Relaxed point defects in YSi3 (I4/mmm)

Each is one defect in a periodic cell, named by the atoms that it adds and removes. Nearby atoms may have rearranged, and its site needn't be the most stable one. Unless it was free, the lattice is the bulk crystal's, which may come from another functional.

One interstitial Cl atom (ClSi48Y16), relaxed in r2SCAN with the lattice free:
65
Lattice="7.3316 7.3316 0.0013 -0.0182 7.3475 -10.7311 -14.7339 14.7291 -21.4636" pbc="T T T"
Si -13.259 20.559 -28.083
Si -8.748 23.337 -28.048
Si -13.468 18.383 -26.782
Si -11.074 20.801 -26.804
Si -6.047 23.426 -25.581
Si -8.783 23.475 -25.641
Si -8.839 20.633 -25.536
Y -11.065 18.408 -24.841
Y -3.78 22.06 -24.097
Y -7.393 22.079 -23.309
Si -9.538 16.881 -22.782
Si -5.118 19.774 -22.66
Si -12.476 16.996 -22.608
Si -9.464 20.008 -22.62
Si -7.357 17.127 -21.52
Si -7.287 19.616 -21.51
Si -2.444 22.065 -21.497
Si -12.336 14.742 -21.424
Si -5.037 17.07 -20.325
Si -4.98 19.739 -20.252
Si -2.358 19.749 -20.32
Si -9.533 16.919 -20.219
Y -7.402 14.705 -19.66
Y -11.014 14.692 -18.785
Y -3.818 14.827 -18.785
Y -7.279 18.289 -18.785
Y -0.083 18.424 -18.784
Y -3.696 18.411 -17.909
Si -1.564 16.197 -17.35
Si -6.117 13.377 -17.317
Si -8.74 13.367 -17.249
Si -6.06 16.047 -17.244
Si -8.653 11.051 -16.073
Si -3.81 13.501 -16.06
Si 1.238 18.374 -16.145
Si -3.74 15.989 -16.049
Si 1.379 16.12 -14.961
Si -1.633 13.108 -14.949
Si -5.979 13.342 -14.909
Si -1.559 16.236 -14.787
Y -3.704 11.037 -14.26
Y -7.317 11.057 -13.472
Y -0.029 10.979 -13.366
Y -0.032 14.709 -12.728
Si -5.05 9.691 -11.988
Si -2.258 12.483 -12.033
Si 2.124 12.553 -12.05
Si -2.315 9.641 -11.929
Si -4.961 7.402 -10.789
Si -2.473 7.472 -10.778
Si -0.024 12.315 -10.765
Si -0.015 9.755 -10.691
Si 3.822 11.197 -10.647
Si -2.349 9.779 -9.521
Si 2.162 12.558 -9.487
Si 2.151 9.526 -9.351
Y -0.019 7.356 -8.812
Cl -1.848 5.528 -8.053
Y 3.656 11.031 -7.294
Si 1.486 8.861 -6.754
Si -0.185 7.19 -5.459
Si 3.651 8.632 -5.414
Si 6.109 10.915 -5.327
Si 1.513 5.834 -4.056
Y 3.665 7.408 -2.74
